Relaxed structures from a DFT study of Nb on W's site at the 1/2⟨111⟩ screw dislocation in W (Im-3m)

They can include metastable forms and reference structures, such as a clean host or a free molecule. Learned potentials proposed many of the starting structures, and made any amorphous part.

The defect in the dipole's cell (NbW692), relaxed in PBEsol with the first 510 atoms held:
693
Lattice="27.0911 -24.573 1.3645 27.0911 24.573 -1.3645 0 0 8.1959" pbc="T T T"
W 27.739 21.22 -1.048
W 14.846 12.286 -0.56
W 38.057 12.286 -0.622
W 18.725 10.058 -0.394
W 34.188 10.056 -0.444
W 18.725 14.513 -0.394
W 34.188 14.516 -0.444
W 18.73 5.598 -0.292
W 22.596 7.825 -0.271
W 30.321 7.82 -0.297
W 26.46 10.053 -0.285
W 22.595 12.285 -0.315
W 30.324 12.285 -0.341
W 26.46 14.517 -0.285
W 22.596 16.746 -0.27
W 30.321 16.75 -0.297
W 30.312 3.35 -0.165
W 26.457 5.587 -0.202
W 26.457 18.983 -0.201
W 30.312 21.222 -0.164
W 18.73 1.13 -0.056
W 9.648 3.382 -0.082
W 22.593 3.359 -0.137
W 26.447 1.117 -0.048
W 26.448 23.455 -0.047
W 9.663 7.834 0.073
W 18.719 -3.354 0.215
W 14.889 -1.138 0.218
W 13.558 5.616 0.33
W 13.552 10.061 0.293
W 4.501 -1.111 0.377
W 36.767 14.515 0.355
W 14.84 -5.6 0.491
W 8.349 1.134 0.536
W 17.436 7.83 0.506
W 32.897 7.823 0.546
W 17.432 12.285 0.46
W 32.9 12.285 0.502
W 32.897 16.749 0.546
W 38.052 -10.062 0.614
W 4.494 3.365 0.618
W 21.306 10.056 0.584
W 29.036 10.053 0.603
W 25.172 12.285 0.616
W 21.306 14.514 0.584
W 29.035 14.518 0.603
W 13.577 1.143 0.677
W 17.444 3.369 0.681
W 21.307 5.595 0.679
W 29.031 5.586 0.688
W 25.172 7.822 0.658
W 25.172 16.748 0.659
W 29.031 18.985 0.689
W 10.966 -7.831 0.756
W 10.956 -3.378 0.835
W 25.167 3.355 0.781
W 25.166 21.217 0.783
W 21.302 1.125 0.865
W 29.02 1.113 0.852
W 8.365 5.604 0.854
W 7.092 -5.594 1.009
W 29.011 -3.359 1.044
W 17.446 -1.116 1.026
W 25.157 -1.118 0.955
W 25.147 -18.984 1.107
W 25.147 -5.588 1.108
W 21.292 -3.351 1.072
W 12.257 3.415 1.137
W 12.257 7.837 1.137
W 32.874 -18.973 1.198
W 29.008 -16.746 1.177
W 25.144 -14.517 1.191
W 21.28 -12.286 1.248
W 29.009 -12.286 1.222
W 25.144 -10.054 1.192
W 21.283 -7.821 1.204
W 29.009 -7.825 1.177
W 32.874 -5.599 1.199
W 7.067 -1.116 1.246
W 32.879 -14.514 1.3
W 32.879 -10.059 1.301
W 17.422 -5.593 1.263
W 16.141 10.059 1.327
W 35.477 12.286 1.317
W 16.141 14.512 1.328
W 17.416 -10.056 1.35
W 13.556 -3.378 1.437
W 3.211 1.126 1.408
W 16.149 5.603 1.419
W 35.476 16.746 1.351
W 13.547 -12.287 1.528
W 36.758 -12.287 1.467
W 13.547 -7.831 1.515
W 20.017 7.828 1.501
W 23.884 10.054 1.53
W 31.611 10.053 1.461
W 20.015 12.285 1.454
W 27.748 12.285 1.518
W 23.884 14.516 1.531
W 31.611 14.518 1.461
W 10.935 1.141 1.594
W 7.069 3.37 1.591
W 23.882 5.591 1.617
W 31.605 5.588 1.551
W 27.747 7.82 1.56
W 27.747 16.75 1.561
W 23.882 18.98 1.618
W 31.605 18.983 1.552
W 40.643 -10.062 1.658
W 16.163 1.133 1.737
W 20.019 3.365 1.655
W 27.739 3.351 1.683
W 27.739 21.22 1.684
W 9.673 -5.6 1.781
W 23.876 1.121 1.778
W 27.728 -23.452 1.859
W 20.012 -1.111 1.896
W 27.729 -1.121 1.861
W 10.956 5.617 1.943
W 27.721 -18.98 2.021
W 27.722 -5.591 2.021
W 23.865 -3.352 1.955
W 31.585 -3.365 1.984
W 23.857 -16.751 2.078
W 31.587 -16.744 2.137
W 27.72 -14.516 2.108
W 23.856 -12.286 2.12
W 27.72 -10.055 2.108
W 23.857 -7.821 2.079
W 31.587 -7.828 2.138
W 19.999 -5.588 2.088
W 5.793 -3.355 2.058
W 16.145 -3.365 2.138
W 9.624 -1.138 2.056
W 38.057 12.286 2.11
W 31.589 -12.286 2.185
W 19.993 -10.054 2.177
W 1.929 -1.114 2.218
W 14.85 7.834 2.201
W 14.846 12.286 2.172
W 35.463 -14.513 2.311
W 16.127 -12.286 2.321
W 35.463 -10.06 2.311
W 16.128 -7.826 2.288
W 5.783 1.13 2.329
W 18.725 10.058 2.338
W 34.188 10.056 2.288
W 18.725 14.513 2.338
W 34.188 14.516 2.288
W 14.865 3.382 2.354
W 18.73 5.598 2.44
W 30.321 7.82 2.435
W 26.46 10.053 2.447
W 22.595 12.285 2.417
W 30.324 12.285 2.391
W 26.46 14.517 2.447
W 30.321 16.75 2.435
W 39.348 -12.287 2.501
W 12.256 -10.059 2.502
W 12.257 -5.603 2.502
W 12.258 -1.144 2.499
W 26.457 5.587 2.53
W 22.596 7.825 2.461
W 22.596 16.746 2.462
W 26.457 18.983 2.531
W 9.648 3.382 2.65
W 22.593 3.359 2.595
W 30.312 3.35 2.567
W 30.312 21.222 2.568
W 18.73 1.13 2.676
W 26.447 1.117 2.684
W 26.448 23.455 2.685
W 22.584 -1.114 2.787
W 30.302 -1.126 2.774
W 9.663 7.834 2.805
W 26.437 -21.217 2.856
W 8.368 -3.366 2.867
W 18.719 -3.354 2.947
W 26.438 -3.355 2.857
W 30.297 -18.976 2.959
W 26.432 -16.749 2.979
W 22.568 -14.518 3.035
W 26.432 -12.285 3.023
W 22.568 -10.053 3.035
W 26.432 -7.823 2.98
W 22.573 -5.587 2.95
W 30.297 -5.596 2.959
W 14.889 -1.138 2.95
W 13.552 10.061 3.025
W 34.168 -16.743 3.132
W 30.298 -14.515 3.054
W 18.704 -12.286 3.137
W 30.298 -10.057 3.055
W 18.707 -7.823 3.093
W 34.168 -7.831 3.133
W 4.501 -1.111 3.109
W 13.558 5.616 3.062
W 36.767 14.515 3.087
W 34.172 -12.286 3.178
W 14.84 -5.6 3.223
W 17.436 7.83 3.238
W 17.432 12.285 3.192
W 32.9 12.285 3.234
W 38.052 -14.512 3.345
W 14.837 -10.058 3.283
W 38.052 -10.062 3.346
W 8.349 1.134 3.268
W 32.897 7.823 3.278
W 21.306 10.056 3.316
W 29.036 10.053 3.335
W 25.172 12.285 3.348
W 21.306 14.514 3.316
W 29.035 14.518 3.335
W 32.897 16.749 3.278
W 13.577 1.143 3.409
W 4.494 3.365 3.35
W 17.444 3.369 3.413
W 21.307 5.595 3.411
W 29.031 5.586 3.42
W 25.172 7.822 3.39
W 25.172 16.748 3.391
W 29.031 18.985 3.421
W 10.966 -7.831 3.488
W 25.167 3.355 3.513
W 25.166 21.217 3.515
W 10.956 -3.378 3.567
W 21.302 1.125 3.597
W 29.02 1.113 3.584
W 8.365 5.604 3.586
W 7.092 -5.594 3.741
W 25.157 -1.118 3.687
W 29.011 -21.213 3.774
W 25.147 -18.984 3.839
W 25.147 -5.588 3.84
W 21.292 -3.351 3.804
W 29.011 -3.359 3.776
W 17.446 -1.116 3.758
W 32.874 -18.973 3.93
W 29.008 -16.746 3.909
W 25.144 -14.517 3.923
W 25.144 -10.054 3.924
W 21.283 -7.821 3.936
W 29.009 -7.825 3.909
W 32.874 -5.599 3.931
W 12.257 3.415 3.869
W 12.257 7.837 3.869
W 32.879 -14.514 4.032
W 21.28 -12.286 3.98
W 29.009 -12.286 3.954
W 32.879 -10.059 4.033
W 17.422 -5.593 3.995
W 7.067 -1.116 3.978
W 35.477 12.286 4.049
W 17.416 -10.056 4.082
W 3.211 1.126 4.14
W 16.141 10.059 4.059
W 16.141 14.512 4.06
W 35.476 16.746 4.083
W 36.758 -12.287 4.199
W 13.547 -7.831 4.247
W 13.556 -3.378 4.169
W 16.149 5.603 4.151
W 20.017 7.828 4.233
W 31.611 10.053 4.193
W 20.015 12.285 4.186
W 31.611 14.518 4.193
W 13.547 -12.287 4.26
W 10.935 1.141 4.326
W 7.069 3.37 4.323
W 23.882 5.591 4.349
W 31.605 5.588 4.283
W 27.747 7.82 4.292
W 23.884 10.054 4.262
W 27.748 12.285 4.25
W 23.884 14.516 4.263
W 27.747 16.75 4.293
W 31.605 18.983 4.283
W 40.643 -10.062 4.39
W 20.019 3.365 4.387
W 27.739 3.351 4.415
W 23.882 18.98 4.35
W 27.739 21.22 4.416
W 9.673 -5.6 4.513
W 16.163 1.133 4.469
W 23.876 1.121 4.51
W 27.728 -23.452 4.591
W 20.012 -1.111 4.628
W 27.729 -1.121 4.593
W 23.865 -3.352 4.687
W 31.585 -3.365 4.716
W 10.956 5.617 4.675
W 27.721 -18.98 4.753
W 23.857 -16.751 4.81
W 27.72 -14.516 4.84
W 27.72 -10.055 4.84
W 23.857 -7.821 4.811
W 19.999 -5.588 4.82
W 27.722 -5.591 4.753
W 5.793 -3.355 4.79
W 9.624 -1.138 4.788
W 38.057 12.286 4.842
W 31.587 -16.744 4.869
W 23.856 -12.286 4.852
W 31.589 -12.286 4.917
W 19.993 -10.054 4.909
W 31.587 -7.828 4.87
W 16.145 -3.365 4.87
W 14.85 7.834 4.933
W 14.846 12.286 4.904
W 35.463 -14.513 5.043
W 35.463 -10.06 5.043
W 16.128 -7.827 5.02
W 1.929 -1.114 4.95
W 34.188 10.056 5.02
W 34.188 14.516 5.02
W 16.127 -12.286 5.053
W 5.783 1.13 5.061
W 14.865 3.382 5.086
W 18.725 10.058 5.07
W 22.595 12.285 5.149
W 30.324 12.285 5.123
W 18.725 14.513 5.07
W 39.348 -12.287 5.233
W 12.256 -10.059 5.234
W 12.257 -5.603 5.234
W 12.258 -1.144 5.231
W 18.73 5.598 5.172
W 22.596 7.825 5.193
W 30.321 7.82 5.167
W 26.46 10.053 5.179
W 26.46 14.517 5.179
W 22.596 16.746 5.194
W 30.321 16.75 5.167
W 22.593 3.359 5.327
W 30.312 3.35 5.299
W 26.457 5.587 5.262
W 26.457 18.983 5.263
W 30.312 21.222 5.3
W 18.73 1.13 5.408
W 26.447 1.117 5.416
W 9.648 3.382 5.382
W 26.448 23.455 5.417
W 22.584 -1.114 5.519
W 30.302 -1.126 5.506
W 9.663 7.834 5.537
W 26.437 -21.217 5.588
W 8.368 -3.366 5.599
W 26.438 -3.355 5.589
W 30.297 -18.976 5.691
W 26.432 -16.749 5.711
W 26.432 -7.823 5.712
W 22.573 -5.587 5.682
W 30.297 -5.596 5.691
W 18.719 -3.354 5.679
W 14.889 -1.138 5.682
W 22.568 -14.518 5.767
W 30.298 -14.515 5.786
W 26.432 -12.285 5.755
W 22.568 -10.053 5.767
W 30.298 -10.057 5.786
W 18.707 -7.823 5.825
W 4.501 -1.111 5.841
W 13.558 5.616 5.794
W 13.552 10.061 5.757
W 36.767 14.515 5.819
W 34.168 -16.743 5.864
W 18.704 -12.286 5.869
W 34.172 -12.286 5.91
W 34.168 -7.831 5.865
W 17.432 12.285 5.924
W 14.837 -10.058 6.015
W 14.84 -5.6 5.955
W 8.349 1.134 6
W 17.436 7.83 5.97
W 32.897 7.823 6.01
W 21.306 10.056 6.048
W 32.9 12.285 5.966
W 21.306 14.514 6.048
W 32.897 16.749 6.01
W 38.052 -14.512 6.077
W 38.052 -10.062 6.078
W 13.577 1.143 6.141
W 4.494 3.365 6.082
W 17.444 3.369 6.145
W 21.307 5.595 6.143
W 25.172 7.822 6.122
W 29.036 10.053 6.067
W 25.172 12.285 6.08
W 29.035 14.518 6.067
W 25.172 16.748 6.123
W 10.966 -7.831 6.22
W 25.167 3.355 6.245
W 29.031 5.586 6.152
W 29.031 18.985 6.153
W 25.166 21.217 6.247
W 10.956 -3.378 6.299
W 21.302 1.125 6.329
W 29.02 1.113 6.316
W 8.365 5.604 6.318
W 25.157 -1.118 6.419
W 29.011 -21.213 6.506
W 7.092 -5.594 6.473
W 21.292 -3.351 6.536
W 29.011 -3.359 6.508
W 17.446 -1.116 6.49
W 25.147 -18.984 6.571
W 29.008 -16.746 6.641
W 29.009 -7.825 6.641
W 25.147 -5.588 6.572
W 12.257 3.415 6.601
W 12.257 7.837 6.601
W 32.874 -18.973 6.662
W 25.144 -14.517 6.655
W 21.28 -12.286 6.712
W 29.009 -12.286 6.686
W 25.144 -10.054 6.655
W 21.283 -7.821 6.668
W 17.422 -5.593 6.727
W 32.874 -5.599 6.663
W 7.067 -1.116 6.71
W 32.879 -14.514 6.764
W 17.416 -10.056 6.814
W 32.879 -10.059 6.765
W 16.141 10.059 6.791
W 35.477 12.286 6.781
W 16.141 14.512 6.792
W 35.476 16.746 6.815
W 36.758 -12.287 6.931
W 13.556 -3.378 6.901
W 3.211 1.126 6.872
W 16.149 5.603 6.883
W 31.611 10.053 6.925
W 20.015 12.285 6.918
W 31.611 14.518 6.926
W 13.547 -12.287 6.992
W 13.547 -7.831 6.979
W 31.605 5.588 7.015
W 20.017 7.828 6.965
W 27.747 7.82 7.024
W 23.884 10.054 6.994
W 27.748 12.285 6.982
W 23.884 14.516 6.995
W 27.747 16.75 7.025
W 31.605 18.983 7.016
W 40.643 -10.062 7.122
W 10.935 1.141 7.058
W 7.069 3.37 7.055
W 20.019 3.365 7.119
W 27.739 3.351 7.147
W 23.882 5.591 7.081
W 23.882 18.98 7.082
W 9.673 -5.6 7.245
W 16.163 1.133 7.201
W 23.876 1.121 7.242
W 27.728 -23.452 7.323
W 27.729 -1.121 7.325
W 23.865 -3.352 7.419
W 31.585 -3.365 7.448
W 20.012 -1.111 7.36
W 10.956 5.617 7.407
W 27.721 -18.98 7.485
W 23.857 -16.751 7.542
W 23.857 -7.821 7.543
W 27.722 -5.591 7.485
W 5.793 -3.355 7.522
W 9.624 -1.138 7.52
W 31.587 -16.744 7.601
W 27.72 -14.516 7.572
W 23.856 -12.286 7.584
W 31.589 -12.286 7.649
W 19.993 -10.054 7.641
W 27.72 -10.055 7.572
W 31.587 -7.828 7.602
W 19.999 -5.588 7.552
W 16.145 -3.365 7.602
W 1.929 -1.114 7.682
W 14.85 7.834 7.665
W 35.463 -14.513 7.775
W 16.127 -12.286 7.785
W 35.463 -10.06 7.775
W 16.128 -7.827 7.752
W 5.783 1.13 7.793
W 14.865 3.382 7.819
W 39.348 -12.287 7.966
W 12.256 -10.059 7.966
W 12.257 -5.603 7.966
W 12.258 -1.144 7.963
W 30.302 -1.126 8.238
W 26.437 -21.217 8.32
W 8.368 -3.366 8.331
W 26.438 -3.355 8.321
W 22.584 -1.114 8.251
W 30.297 -18.976 8.423
W 26.432 -16.749 8.443
W 26.432 -7.823 8.444
W 22.573 -5.587 8.414
W 30.297 -5.596 8.423
W 22.568 -14.518 8.499
W 30.298 -14.515 8.518
W 26.432 -12.285 8.487
W 22.568 -10.053 8.499
W 30.298 -10.057 8.519
W 34.168 -16.743 8.596
W 18.704 -12.286 8.601
W 34.172 -12.286 8.642
W 18.707 -7.823 8.557
W 34.168 -7.831 8.597
W 14.837 -10.058 8.748
W 38.052 -14.512 8.809
W 29.011 -21.213 9.238
W 44.513 5.596 -0.099
W 40.639 3.39 0.081
W 34.16 -3.37 0.227
W 38.018 -1.141 0.231
W 40.637 7.833 0.152
W 47.112 -3.368 0.289
W 43.259 -1.144 0.371
W 50.967 -1.122 0.411
W 36.763 5.601 0.417
W 36.766 10.059 0.356
W 47.102 1.109 0.527
W 38.045 -5.62 0.577
W 36.715 1.14 0.69
W 32.884 3.354 0.692
W 47.09 5.59 0.724
W 21.308 18.975 0.68
W 41.941 -7.836 0.835
W 43.235 3.371 0.777
W 43.219 7.828 0.925
W 41.959 -3.387 0.991
W 32.874 -1.131 0.964
W 45.823 -5.603 1.074
W 39.355 1.144 1.134
W 39.347 5.606 1.138
W 39.348 10.06 1.138
W 21.283 -16.751 1.204
W 49.685 -3.361 1.229
W 36.739 -3.383 1.285
W 45.825 -1.135 1.309
W 17.416 -14.516 1.351
W 36.754 -7.835 1.438
W 49.676 1.114 1.42
W 35.476 7.827 1.351
W 35.458 3.366 1.501
W 20.018 16.742 1.502
W 41.983 1.145 1.606
W 45.812 3.356 1.583
W 40.648 -5.619 1.696
W 31.592 1.11 1.743
W 44.527 -7.833 1.871
W 35.441 -1.133 1.903
W 41.931 5.606 1.863
W 41.929 10.059 1.919
W 23.865 -21.221 1.954
W 44.538 -3.375 2.049
W 40.671 -1.143 2.042
W 38.056 7.833 2.124
W 19.993 -14.518 2.178
W 35.455 -5.604 2.22
W 48.395 -1.127 2.229
W 38.046 3.378 2.203
W 52.247 1.117 2.321
W 44.543 1.115 2.391
W 48.383 3.35 2.437
W 34.182 5.592 2.377
W 39.347 -7.839 2.502
W 39.347 -3.417 2.5
W 34.158 1.116 2.612
W 44.513 5.596 2.633
W 43.24 -5.606 2.786
W 40.643 3.385 2.809
W 40.637 7.833 2.883
W 22.573 -18.986 2.95
W 34.161 -3.37 2.959
W 47.112 -3.368 3.021
W 38.029 -1.142 2.962
W 18.708 -16.748 3.094
W 43.259 -1.142 3.099
W 50.968 -1.122 3.144
W 36.763 5.601 3.148
W 36.767 10.059 3.088
W 38.046 -5.618 3.309
W 47.106 1.11 3.26
W 36.715 1.138 3.423
W 32.884 3.354 3.424
W 21.308 18.975 3.412
W 43.239 3.371 3.507
W 47.09 5.59 3.456
W 41.941 -7.836 3.567
W 41.955 -3.385 3.72
W 32.874 -1.131 3.695
W 43.219 7.828 3.657
W 45.823 -5.603 3.806
W 21.283 -16.751 3.936
W 39.347 1.145 3.875
W 39.345 5.609 3.869
W 39.348 10.06 3.87
W 36.74 -3.383 4.016
W 49.685 -3.361 3.961
W 45.826 -1.134 4.038
W 17.416 -14.515 4.083
W 35.476 7.827 4.083
W 36.754 -7.835 4.17
W 49.676 1.114 4.152
W 35.457 3.365 4.234
W 20.018 16.742 4.234
W 41.989 1.136 4.293
W 45.813 3.354 4.313
W 40.649 -5.618 4.428
W 31.592 1.11 4.475
W 44.527 -7.832 4.603
W 35.441 -1.133 4.634
W 41.929 5.605 4.592
W 23.866 -21.22 4.687
W 41.929 10.059 4.651
W 44.537 -3.372 4.78
W 40.674 -1.136 4.782
W 19.993 -14.518 4.91
W 38.045 3.383 4.933
W 38.056 7.833 4.856
W 35.455 -5.604 4.952
W 48.395 -1.128 4.962
W 44.541 1.112 5.121
W 52.247 1.117 5.053
W 34.182 5.593 5.109
W 39.348 -7.839 5.234
W 39.349 -3.417 5.233
W 48.384 3.351 5.17
W 34.155 1.116 5.344
W 44.511 5.593 5.366
W 43.241 -5.606 5.517
W 40.642 3.386 5.537
W 40.637 7.833 5.615
W 22.573 -18.986 5.682
W 34.16 -3.37 5.69
W 38.024 -1.152 5.693
W 18.708 -16.748 5.826
W 47.112 -3.367 5.753
W 43.261 -1.148 5.827
W 36.767 10.058 5.82
W 50.967 -1.122 5.876
W 36.763 5.601 5.88
W 38.046 -5.618 6.041
W 47.106 1.11 5.992
W 21.308 18.975 6.144
W 36.711 1.137 6.154
W 32.884 3.354 6.157
W 43.239 3.371 6.234
W 47.09 5.589 6.188
W 41.942 -7.836 6.299
W 32.874 -1.131 6.427
W 43.219 7.828 6.389
W 45.822 -5.602 6.537
W 41.958 -3.388 6.453
W 39.314 1.144 6.607
W 39.345 5.609 6.601
W 39.348 10.06 6.602
W 21.283 -16.751 6.668
W 36.738 -3.385 6.749
W 49.685 -3.361 6.693
W 17.416 -14.516 6.815
W 45.823 -1.134 6.772
W 35.476 7.827 6.815
W 36.754 -7.835 6.902
W 49.675 1.114 6.885
Nb 41.963 1.128 7.047
W 35.457 3.366 6.965
W 45.811 3.354 7.046
W 20.018 16.742 6.966
W 40.649 -5.619 7.16
W 31.592 1.11 7.208
W 44.528 -7.832 7.335
W 41.929 5.603 7.325
W 23.865 -21.221 7.419
W 35.438 -1.134 7.367
W 41.929 10.059 7.383
W 44.539 -3.376 7.513
W 40.654 -1.169 7.506
W 19.993 -14.518 7.642
W 38.057 7.832 7.588
W 35.455 -5.604 7.684
W 48.394 -1.128 7.694
W 38.044 3.382 7.667
W 52.248 1.117 7.785
W 34.182 5.593 7.841
W 44.543 1.115 7.86
W 48.383 3.35 7.902
W 39.347 -7.839 7.966
W 39.344 -3.419 7.965
W 34.158 1.116 8.077
W 43.241 -5.607 8.25
W 22.573 -18.986 8.414
W 18.707 -16.749 8.558
